Relaxed structures: I-42d CdGeAs2(110) on P-3m1 CaMg2N2(10-11)

1 cell of CdGeAs2(110) on 2 of CaMg2N2(10-11), with [1-1-1] along [2-1-1-3]; the film is strained by +1.9% and −1.5% in the plane and +0.2% along its normal. The learned potential PET-MAD placed the film on the substrate, for up to three pairs of terminations. DFT then relaxed up to 6 Å on each side of the interface, with the rest of the substrate held and the rest of the film rigid, and the same atoms of each slab alone.

The interface (22 As, 14 Ca, 11 Cd, 11 Ge, 28 Mg and 28 N atoms), relaxed in r2SCAN+rVV10:
114
Lattice="1.7616 6.768 0 -7.0463 0 0 0 0 56" pbc="T T F"
Mg -3.527 2.345 7.343
Mg -0.004 2.345 7.343
N -5.287 3.3 7.879
N -1.764 3.3 7.879
Ca -3.519 5.347 7.982
Ca 0.004 5.347 7.982
N -3.526 0.382 8.314
N -0.003 0.382 8.314
Mg -5.288 1.321 8.973
Mg -1.765 1.321 8.973
Mg -5.285 3.795 9.928
Mg -1.762 3.795 9.928
N -3.523 4.746 10.594
N 0 4.746 10.594
Ca -5.285 6.635 10.796
Ca -1.762 6.635 10.796
N -5.285 1.786 11.008
N -1.762 1.786 11.008
Mg -3.524 2.745 11.628
Mg 0 2.745 11.628
Mg -3.523 5.176 12.674
Mg 0 5.176 12.674
N -5.285 6.132 13.33
N -1.762 6.132 13.33
Ca -5.285 1.266 13.509
Ca -1.762 1.266 13.509
N -3.523 3.167 13.688
N 0 3.167 13.688
Mg -5.285 4.124 14.344
Mg -1.762 4.124 14.344
Mg -5.285 6.551 15.397
Mg -1.762 6.551 15.397
N -5.285 0.74 16.054
N -1.762 0.74 16.054
Ca -3.523 2.641 16.233
Ca 0 2.641 16.233
N -5.285 4.543 16.412
N -1.762 4.543 16.412
Mg -3.523 5.5 17.068
Mg 0 5.5 17.068
Mg -5.285 1.159 18.121
Mg -1.762 1.159 18.121
N -3.523 2.115 18.777
N 0 2.115 18.777
Ca -5.285 4.017 18.956
Ca -1.762 4.017 18.956
N -3.523 5.918 19.135
N 0 5.918 19.135
Mg -3.523 0.107 19.791
Mg 0 0.107 19.791
Mg -3.528 2.52 20.85
Mg 0.002 2.52 20.855
N -5.283 3.467 21.43
N -1.763 3.458 21.487
Ca -3.501 5.436 21.643
Ca -0.013 5.432 21.651
N -3.526 0.536 21.889
N -0.006 0.533 21.898
Mg -5.289 1.443 22.597
Mg -1.772 1.464 22.562
Mg -5.257 3.985 23.378
Mg -1.771 3.989 23.483
N -3.523 4.945 24.019
N 0.043 4.946 24.011
Ca -5.302 6.603 24.521
Ca -1.778 6.658 24.63
N -5.301 2.006 24.714
N -1.814 2.09 24.669
Mg 0.111 3.246 25.207
Mg -3.654 3.185 25.289
As -1.598 1.936 26.655
Cd -5.923 1.192 27.06
Ge -1.641 4.635 27.053
As -4.135 5.179 27.171
Ge -5.275 4.655 29.237
As -0.61 5.194 29.195
Cd -2.675 1.021 29.255
As -5.062 2.193 29.337
As -4.224 5.542 31.238
Ge -6.125 1.199 31.326
As -1.423 1.94 31.425
Cd -1.777 4.559 31.435
As -4.95 1.945 33.337
Cd -5.238 4.579 33.44
Ge -2.614 1.203 33.452
As -0.671 5.537 33.582
As -1.553 2.154 35.434
Cd -6.122 1.195 35.579
Ge -1.731 4.586 35.563
As -4.069 5.33 35.68
As -0.546 5.329 37.559
Cd -2.596 1.195 37.662
Ge -5.256 4.587 37.674
As -5.074 2.153 37.804
As -4.196 5.538 39.656
Ge -6.135 1.202 39.785
Cd -1.719 4.579 39.801
As -1.427 1.946 39.902
As -4.95 1.945 41.781
Ge -2.614 1.203 41.896
Cd -5.238 4.579 41.884
As -0.671 5.537 42.026
As -1.58 2.151 43.908
Cd -6.137 1.187 43.999
Ge -1.746 4.598 43.996
As -4.09 5.321 44.122
As -0.561 5.359 45.969
Ge -5.285 4.558 46.138
Cd -2.537 1.227 46.226
As -5.071 2.113 46.253
Ge -6.604 1.052 47.77
Cd -2.051 4.265 47.827
As -4.474 5.449 48.256
As -1.565 1.806 48.669

The strained slab of I-42d CdGeAs2(110) alone (22 As, 11 Cd and 11 Ge atoms), relaxed in r2SCAN+rVV10:
44
Lattice="1.7616 6.768 0 -7.0463 0 0 0 0 35.84" pbc="T T F"
As -1.744 2.066 6.905
As -4.189 5.118 7.351
Cd -6.54 0.976 7.768
Ge -1.972 4.179 7.854
As -0.546 5.397 9.35
Cd -2.574 1.31 9.358
Ge -5.273 4.571 9.459
As -5.093 2.136 9.633
As -4.226 5.526 11.459
Ge -6.132 1.192 11.612
Cd -1.737 4.61 11.614
As -1.418 1.957 11.687
As -4.946 1.958 13.586
Ge -2.609 1.216 13.701
Cd -5.233 4.592 13.689
As -0.666 5.551 13.831
As -1.549 2.167 15.683
Cd -6.118 1.208 15.828
Ge -1.727 4.6 15.812
As -4.064 5.344 15.929
As -0.542 5.342 17.808
Cd -2.591 1.208 17.911
Ge -5.252 4.6 17.923
As -5.07 2.167 18.053
As -4.191 5.551 19.905
Ge -6.131 1.216 20.034
Cd -1.714 4.592 20.05
As -1.422 1.96 20.151
As -4.946 1.958 22.03
Ge -2.609 1.216 22.145
Cd -5.233 4.592 22.133
As -0.666 5.551 22.275
Cd -6.132 1.2 24.247
As -1.576 2.164 24.156
Ge -1.741 4.611 24.244
As -4.086 5.334 24.371
As -0.556 5.372 26.217
Ge -5.281 4.571 26.387
Cd -2.532 1.24 26.474
As -5.066 2.126 26.501
Ge -6.6 1.065 28.019
Cd -2.046 4.279 28.076
As -4.47 5.463 28.504
As -1.56 1.819 28.918
